Relaxed crystal structures

CrCoGe (P63/mmc), relaxed in PBE:
{"group": "P6_3/mmc", "cell": {"a": 4.117, "c": 5.117}, "sites": [["Cr", "2a", 0, 0, 0], ["Co", "2d", "1/3", "2/3", 0.75], ["Ge", "2c", "1/3", "2/3", 0.25]]}
